Relaxed surfaces of Ta2CP (P63/mmc)

Miller indices refer to the conventional cell with roughly a = 3.3 Å, c = 11.6 Å. A slab's termination, or an adsorbate's site, needn't be the most stable one. Unless it was free, the lattice is the bulk crystal's, which may come from another functional.

A (10-10) slab (8 C, 8 P and 16 Ta atoms), relaxed in r2SCAN:
32
Lattice="3.2939 0 0 0 11.4708 0 0 0 27.2614" pbc="T T F"
P 1.647 2.868 7.437
Ta 0 1.256 8.63
Ta 0 4.48 8.63
C 1.647 5.743 9.301
C 1.647 11.463 9.301
P 0 2.868 10.397
Ta 0 6.759 10.364
Ta 0 10.447 10.364
P 1.647 8.603 11.065
Ta 1.647 1.186 11.344
Ta 1.647 4.55 11.344
C 0 5.756 12.228
C 0 11.451 12.228
P 1.647 2.868 13.206
Ta 1.647 6.898 13.165
Ta 1.647 10.308 13.165
Ta 0 1.163 14.096
Ta 0 4.573 14.096
P 0 8.603 14.055
C 1.647 0.02 15.033
C 1.647 5.715 15.033
Ta 0 6.921 15.918
Ta 0 10.285 15.918
P 0 2.868 16.196
Ta 1.647 1.023 16.897
Ta 1.647 4.712 16.897
P 1.647 8.603 16.865
C 0 0.008 17.961
C 0 5.727 17.961
Ta 1.647 6.991 18.631
Ta 1.647 10.215 18.631
P 0 8.603 19.824

A (10-11) slab (8 C, 8 P and 16 Ta atoms), relaxed in r2SCAN with the first 13 atoms held:
32
Lattice="3.2939 0 0 1.647 11.8201 0 0 0 26.9405" pbc="T T F"
C 3.294 4.189 11.416
P 1.647 1.177 11.647
Ta 1.647 11.091 12.153
Ta 1.647 5.066 12.614
C 3.294 9.755 12.8
Ta 3.294 2.623 12.987
Ta 1.647 8.419 13.448
P 3.294 6.513 13.954
C 1.647 3.501 14.185
P 3.294 0.488 14.415
Ta 3.294 10.402 14.921
Ta 3.294 4.378 15.383
C 1.647 9.066 15.569
Ta 3.294 3.954 7.761
P 3.294 1.739 8.64
C 1.647 4.934 8.613
Ta 3.294 11.75 9.599
Ta 3.294 5.653 9.931
C 1.647 10.386 9.927
Ta 1.647 3.2 10.199
Ta 3.294 9.159 10.747
P 1.647 7.231 11.049
Ta 1.647 1.905 15.821
Ta 3.294 7.683 16.134
P 1.647 5.838 16.647
C 3.294 2.79 17.023
P 3.294 11.566 17.292
Ta 1.647 9.674 17.576
Ta 1.647 3.862 17.995
C 3.294 8.368 18.355
Ta 1.647 6.976 18.748
P 3.294 5.136 19.55

A (20-21) slab (16 C, 16 P and 32 Ta atoms), relaxed in r2SCAN with the first 28 atoms held:
64
Lattice="3.2939 0 0 1.647 23.1182 0 0 0 28.1333" pbc="T T F"
Ta 1.647 15.356 11.696
P 1.647 2.024 11.955
C 3.294 10.679 12.073
P 1.647 19.334 12.191
Ta 1.647 6.002 12.449
Ta 3.294 0.193 12.685
C 3.294 16.371 12.781
Ta 1.647 9.43 12.876
Ta 3.294 3.621 13.112
P 1.647 13.408 13.37
C 3.294 22.062 13.488
P 3.294 7.599 13.606
Ta 1.647 17.385 13.865
Ta 3.294 11.576 14.101
C 1.647 4.636 14.196
Ta 1.647 20.813 14.291
Ta 3.294 15.004 14.527
P 3.294 1.672 14.786
C 1.647 10.327 14.904
P 3.294 18.982 15.022
Ta 3.294 5.65 15.28
Ta 3.294 22.959 15.516
C 1.647 16.019 15.611
Ta 3.294 9.078 15.707
Ta 1.647 3.269 15.942
P 3.294 13.056 16.201
C 1.647 21.71 16.319
P 1.647 7.247 16.437
P 1.647 14.143 7.683
Ta 3.294 4.31 7.776
C 1.647 5.395 8.498
Ta 3.294 12.381 8.647
P 3.294 2.204 8.899
Ta 3.294 15.621 9.054
C 1.647 11.043 9.167
Ta 3.294 6.267 9.723
C 1.647 16.81 9.874
Ta 1.647 0.522 10.079
Ta 3.294 9.9 10.102
Ta 1.647 3.849 10.265
P 1.647 7.99 10.619
P 3.294 13.773 10.585
C 1.647 22.32 10.574
Ta 3.294 17.659 11.083
Ta 1.647 11.979 11.335
C 3.294 4.964 11.36
Ta 3.294 21.201 11.549
Ta 3.294 17.079 16.635
Ta 1.647 11.162 16.866
Ta 3.294 20.41 17.043
C 3.294 4.266 17.084
Ta 1.647 14.739 17.286
P 1.647 1.291 17.717
C 3.294 10.028 17.834
P 1.647 18.631 17.781
Ta 1.647 5.424 17.955
Ta 1.647 22.557 18.24
Ta 1.647 8.677 18.348
C 3.294 15.616 18.483
C 3.294 21.362 19.169
P 3.294 6.888 19.329
Ta 1.647 16.785 19.303
Ta 1.647 20.022 19.717
P 3.294 18.278 20.703

A (10-12) slab (10 C, 10 P and 20 Ta atoms), relaxed in r2SCAN:
40
Lattice="3.2939 0 0 0 12.8113 0 0 0 27.8349" pbc="T T F"
Ta 0 3.096 7.723
P 0 0.752 8.133
Ta 1.647 11.625 8.707
C 1.647 3.858 8.782
C 0 10.217 8.786
P 0 6.898 9.132
Ta 1.647 8.798 9.303
Ta 1.647 1.915 9.99
Ta 0 4.46 10.158
P 1.647 12.395 10.958
Ta 0 10.468 11.116
C 0 2.57 11.345
C 1.647 8.971 11.401
P 1.647 5.584 11.743
Ta 0 7.521 11.677
Ta 0 0.716 12.574
Ta 1.647 3.202 12.701
P 0 11.149 13.529
Ta 1.647 9.179 13.591
C 1.647 1.324 13.917
C 0 7.73 13.917
Ta 1.647 6.281 14.244
P 0 4.31 14.306
Ta 1.647 12.258 15.134
Ta 0 1.933 15.261
P 1.647 9.875 16.091
Ta 0 7.939 16.158
C 1.647 6.488 16.434
C 0 0.078 16.49
Ta 0 4.992 16.718
P 1.647 3.064 16.877
Ta 0 10.999 17.677
Ta 1.647 0.734 17.845
Ta 1.647 6.661 18.532
P 0 8.562 18.703
C 0 5.243 19.049
Ta 1.647 3.835 19.127
C 1.647 11.601 19.053
P 0 1.896 19.702
Ta 0 12.364 20.112
